Relaxed structures: Pm-3m PrMg(100) on P4/mmm PdHg(111)

5 cells of PrMg(100) on 4 of PdHg(111), with [02-1] along [1-10]; the film is strained by −0.4% and −2.0% in the plane and +1.9% along its normal. The learned potential PET-MAD placed the film on the substrate, for up to three pairs of terminations. DFT then relaxed up to 6 Å on each side of the interface, with the rest of the substrate held and the rest of the film rigid, and the same atoms of each slab alone.

The interface (28 Hg, 15 Mg, 28 Pd and 15 Pr atoms), relaxed in r2SCAN+rVV10:
86
Lattice="-8.5698 0 0 0 -8.7086 0 0 0 38.4" pbc="T T F"
Hg -8.567 -8.036 7.201
Hg -4.282 -8.036 7.201
Hg -6.425 -3.681 7.201
Hg -2.14 -3.681 7.201
Pd -6.426 -6.607 8.316
Pd -2.141 -6.607 8.316
Pd -8.568 -2.253 8.316
Pd -4.283 -2.253 8.316
Hg -8.568 -4.982 9.059
Hg -4.283 -4.982 9.059
Hg -6.425 -0.628 9.059
Hg -2.14 -0.628 9.059
Pd -8.567 -7.739 10.084
Pd -4.282 -7.739 10.084
Pd -6.425 -3.385 10.084
Pd -2.14 -3.385 10.084
Hg -6.426 -6.083 11.029
Hg -2.142 -6.083 11.029
Hg -8.569 -1.729 11.029
Hg -4.284 -1.729 11.029
Pd -8.568 -4.465 11.931
Pd -4.283 -4.465 11.931
Pd -6.426 -0.111 11.931
Pd -2.141 -0.111 11.931
Hg -4.285 -7.196 12.853
Hg 0 -7.196 12.853
Hg -6.427 -2.842 12.853
Hg -2.143 -2.842 12.853
Pd -6.427 -5.546 13.786
Pd -2.143 -5.546 13.786
Pd -4.285 -1.192 13.786
Pd 0 -1.192 13.786
Hg -6.417 -8.274 14.725
Hg -4.284 -3.902 14.736
Hg -0.012 -3.899 14.739
Hg -2.158 -8.273 14.75
Pd -4.28 -6.64 15.622
Pd -0.012 -6.636 15.661
Pd -6.409 -2.265 15.678
Pd -2.171 -2.256 15.656
Hg -6.447 -5.001 16.507
Hg -2.142 -4.979 16.548
Hg -8.554 -0.667 16.525
Hg -4.323 -0.607 16.697
Pd -2.128 -7.673 17.545
Pd -6.458 -7.64 17.508
Pd -8.508 -3.343 17.566
Pd -4.364 -3.259 17.552
Hg -4.25 -6.131 18.399
Hg -2.121 -1.681 18.453
Hg -0.079 -6.036 18.61
Hg -6.496 -1.637 18.678
Pd -0.065 -8.697 19.19
Pd -6.26 -4.548 19.206
Pd -2.205 -4.24 19.213
Pd -3.954 -8.682 19.687
Pr -6.451 -7.465 20.574
Pr -4.395 -2.811 20.695
Pr -8.271 -3.654 20.786
Pr -2.521 -6.363 20.961
Pr -1.418 -0.781 21.506
Mg -4.196 -8.646 22.81
Mg -5.527 -5.17 22.943
Mg -7.024 -1.43 23.047
Mg -0.078 -6.729 23.14
Mg -2.135 -3.615 23.101
Pr -2.94 -6.136 24.928
Pr -1.274 -0.76 24.92
Pr -8.033 -4.122 24.957
Pr -4.6 -2.552 24.99
Pr -6.325 -7.708 25.145
Mg -3.771 -8.609 26.94
Mg -0.343 -6.867 26.94
Mg -5.485 -5.125 26.94
Mg -2.057 -3.384 26.94
Mg -7.199 -1.642 26.94
Pr -6.341 -7.74 28.997
Pr -2.913 -5.998 28.997
Pr -8.055 -4.256 28.997
Pr -4.627 -2.515 28.997
Pr -1.199 -0.773 28.997
Mg -3.766 -8.613 31.07
Mg -0.338 -6.871 31.07
Mg -5.48 -5.129 31.07
Mg -2.052 -3.388 31.07
Mg -7.194 -1.646 31.07

The strained slab of Pm-3m PrMg(100) alone (15 Mg and 15 Pr atoms), relaxed in r2SCAN+rVV10:
30
Lattice="-8.5698 0 0 0 -8.7086 0 0 0 24" pbc="T T F"
Pr -6.297 -7.758 7.195
Pr -2.869 -6.017 7.195
Pr -8.011 -4.275 7.195
Pr -4.583 -2.533 7.195
Pr -1.155 -0.791 7.195
Mg -3.726 -8.629 9.052
Mg -0.298 -6.887 9.052
Mg -5.44 -5.146 9.052
Mg -2.012 -3.404 9.052
Mg -7.154 -1.662 9.052
Pr -6.297 -7.758 10.956
Pr -2.869 -6.016 10.956
Pr -8.011 -4.275 10.956
Pr -4.583 -2.533 10.956
Pr -1.155 -0.791 10.956
Mg -3.726 -8.629 12.935
Mg -0.298 -6.887 12.935
Mg -5.44 -5.145 12.935
Mg -2.012 -3.404 12.935
Mg -7.154 -1.662 12.935
Pr -6.296 -7.76 14.993
Pr -2.868 -6.018 14.993
Pr -8.01 -4.276 14.993
Pr -4.582 -2.535 14.993
Pr -1.154 -0.793 14.993
Mg -3.721 -8.633 17.066
Mg -0.293 -6.891 17.066
Mg -5.435 -5.149 17.066
Mg -2.007 -3.408 17.066
Mg -7.149 -1.666 17.066

The interface (28 Hg, 15 Mg, 28 Pd and 15 Pr atoms), relaxed in r2SCAN+rVV10:
86
Lattice="-8.5698 0 0 0 -8.7086 0 0 0 38.4" pbc="T T F"
Hg -8.567 -8.036 7.637
Hg -4.282 -8.036 7.637
Hg -6.425 -3.681 7.637
Hg -2.14 -3.681 7.637
Pd -6.426 -6.607 8.752
Pd -2.141 -6.607 8.752
Pd -8.568 -2.253 8.752
Pd -4.283 -2.253 8.752
Hg -8.568 -4.982 9.494
Hg -4.283 -4.982 9.494
Hg -6.425 -0.628 9.494
Hg -2.14 -0.628 9.494
Pd -8.567 -7.739 10.519
Pd -4.282 -7.739 10.519
Pd -6.425 -3.385 10.519
Pd -2.14 -3.385 10.519
Hg -6.426 -6.083 11.464
Hg -2.142 -6.083 11.464
Hg -8.569 -1.729 11.464
Hg -4.284 -1.729 11.464
Pd -8.568 -4.465 12.367
Pd -4.283 -4.465 12.367
Pd -6.426 -0.111 12.367
Pd -2.141 -0.111 12.367
Hg -4.285 -7.196 13.289
Hg 0 -7.196 13.289
Hg -6.427 -2.842 13.289
Hg -2.143 -2.842 13.289
Pd -6.427 -5.546 14.221
Pd -2.143 -5.546 14.221
Pd -4.285 -1.192 14.221
Pd 0 -1.192 14.221
Hg -6.42 -8.273 15.129
Hg -0.008 -3.919 15.139
Hg -2.149 -8.268 15.155
Hg -4.281 -3.919 15.192
Pd -4.271 -6.613 16.073
Pd -0.017 -6.607 16.105
Pd -6.402 -2.269 16.113
Pd -2.165 -2.274 16.082
Hg -6.448 -4.981 17.034
Hg -8.553 -0.637 16.978
Hg -4.303 -0.645 17.049
Hg -2.134 -4.975 17.109
Pd -6.438 -7.687 17.836
Pd -2.147 -7.677 17.891
Pd -8.539 -3.309 17.855
Pd -4.337 -3.315 17.997
Hg -4.365 -6.096 18.887
Hg -2.072 -1.807 18.875
Hg -8.517 -5.934 19.075
Hg -6.514 -1.675 19.133
Pd -0.044 -8.579 19.655
Pd -4.084 -0.056 19.848
Pd -6.23 -4.364 19.929
Pd -2.437 -4.363 20.087
Mg -6.339 -7.6 20.493
Mg -2.295 -6.968 20.478
Mg -0.007 -3.476 20.531
Mg -4.257 -2.546 20.68
Mg -1.404 -0.9 21.466
Pr -4.972 -5.226 22.378
Pr -6.917 -1.586 22.524
Pr -0.049 -6.453 22.565
Pr -3.919 -8.609 22.984
Pr -2.068 -3.553 23.075
Mg -1.019 -0.654 24.602
Mg -6.366 -7.621 24.732
Mg -7.764 -4.149 24.726
Mg -2.749 -6.111 24.837
Mg -4.644 -2.596 24.762
Pr -3.656 -8.583 26.736
Pr -0.228 -6.841 26.736
Pr -5.37 -5.1 26.736
Pr -1.942 -3.358 26.736
Pr -7.084 -1.616 26.736
Mg -6.223 -7.712 28.779
Mg -2.795 -5.97 28.779
Mg -7.937 -4.228 28.779
Mg -4.509 -2.487 28.779
Mg -1.081 -0.745 28.779
Pr -3.654 -8.586 30.698
Pr -0.226 -6.845 30.698
Pr -5.368 -5.103 30.698
Pr -1.94 -3.361 30.698
Pr -7.082 -1.619 30.698

The strained slab of Pm-3m PrMg(100) alone (15 Mg and 15 Pr atoms), relaxed in r2SCAN+rVV10:
30
Lattice="-8.5698 0 0 0 -8.7086 0 0 0 24" pbc="T T F"
Mg -6.191 -7.75 7.008
Mg -2.763 -6.008 7.008
Mg -7.905 -4.266 7.008
Mg -4.477 -2.525 7.008
Mg -1.049 -0.783 7.008
Pr -3.62 -8.62 9.079
Pr -0.192 -6.879 9.079
Pr -5.334 -5.137 9.079
Pr -1.906 -3.395 9.079
Pr -7.048 -1.653 9.079
Mg -6.192 -7.749 11.105
Mg -2.764 -6.008 11.105
Mg -7.906 -4.266 11.105
Mg -4.478 -2.524 11.105
Mg -1.05 -0.782 11.105
Pr -3.623 -8.62 13.104
Pr -0.195 -6.878 13.104
Pr -5.337 -5.136 13.104
Pr -1.909 -3.394 13.104
Pr -7.05 -1.653 13.104
Mg -6.189 -7.748 15.147
Mg -2.762 -6.007 15.147
Mg -7.904 -4.265 15.147
Mg -4.476 -2.523 15.147
Mg -1.048 -0.781 15.147
Pr -3.62 -8.623 17.066
Pr -0.192 -6.881 17.066
Pr -5.334 -5.139 17.066
Pr -1.906 -3.398 17.066
Pr -7.048 -1.656 17.066

The interface (28 Hg, 15 Mg, 28 Pd and 15 Pr atoms), relaxed in r2SCAN+rVV10:
86
Lattice="-8.5698 0 0 0 -8.7086 0 0 0 38.4" pbc="T T F"
Pd -8.569 -5.551 7.252
Pd -4.284 -5.551 7.252
Pd -6.426 -1.197 7.252
Pd -2.141 -1.197 7.252
Hg -4.284 -8.234 7.681
Hg 0.001 -8.234 7.681
Hg -6.427 -3.88 7.681
Hg -2.142 -3.88 7.681
Pd -6.428 -6.676 8.807
Pd -2.143 -6.676 8.807
Pd -4.285 -2.322 8.807
Pd 0 -2.322 8.807
Hg -4.285 -4.982 9.826
Hg 0 -4.982 9.826
Hg -6.428 -0.628 9.826
Hg -2.143 -0.628 9.826
Pd -4.285 -7.734 10.707
Pd 0 -7.734 10.707
Pd -6.427 -3.38 10.707
Pd -2.142 -3.38 10.707
Hg -6.428 -6.122 11.614
Hg -2.143 -6.122 11.614
Hg -4.286 -1.768 11.614
Hg -0.001 -1.768 11.614
Pd -4.285 -4.492 12.56
Pd 0 -4.492 12.56
Pd -6.427 -0.138 12.56
Pd -2.143 -0.138 12.56
Hg -4.285 -7.196 13.493
Hg 0 -7.196 13.493
Hg -6.427 -2.842 13.493
Hg -2.143 -2.842 13.493
Pd -6.426 -5.553 14.374
Pd -2.143 -5.55 14.42
Pd -8.563 -1.195 14.416
Pd -4.282 -1.205 14.422
Hg -6.425 -8.303 15.312
Hg -2.146 -8.291 15.404
Hg -8.566 -3.917 15.356
Hg -4.269 -3.914 15.442
Pd -4.251 -6.645 16.221
Pd -2.129 -2.284 16.226
Pd -0.023 -6.686 16.274
Pd -6.433 -2.215 16.308
Hg -6.461 -5.06 17.138
Hg -2.042 -5.032 17.314
Hg -0.07 -0.653 17.341
Hg -4.197 -0.698 17.359
Pd -6.306 -7.722 17.979
Pd -8.3 -3.361 18.174
Pd -2.204 -7.72 18.349
Pd -4.678 -3.257 18.337
Hg -4.34 -5.983 18.965
Hg -2.126 -2.47 19.014
Hg -8.394 -6.454 19.191
Hg -6.494 -1.389 19.362
Pr -6.81 -4.176 20.553
Pr -0.626 -0.364 20.649
Pr -2.104 -5.127 20.763
Pr -5.713 -7.554 21.103
Pr -4.035 -2.072 21.333
Mg -2.906 -7.978 22.926
Mg -8.314 -6.457 22.889
Mg -6.798 -1.409 22.904
Mg -4.684 -4.872 23.029
Mg -1.149 -2.896 23.003
Pr -5.657 -7.44 24.835
Pr -3.915 -2.049 24.801
Pr -7.272 -3.949 24.863
Pr -0.491 -0.307 24.944
Pr -2.188 -5.521 24.952
Mg -3.048 -8.206 26.832
Mg -8.19 -6.464 26.832
Mg -4.762 -4.722 26.832
Mg -1.334 -2.98 26.832
Mg -6.476 -1.239 26.832
Pr -5.618 -7.336 28.89
Pr -2.19 -5.595 28.89
Pr -7.332 -3.853 28.89
Pr -3.904 -2.111 28.89
Pr -0.476 -0.37 28.89
Mg -3.043 -8.209 30.963
Mg -8.185 -6.468 30.963
Mg -4.757 -4.726 30.963
Mg -1.329 -2.984 30.963
Mg -6.471 -1.243 30.963
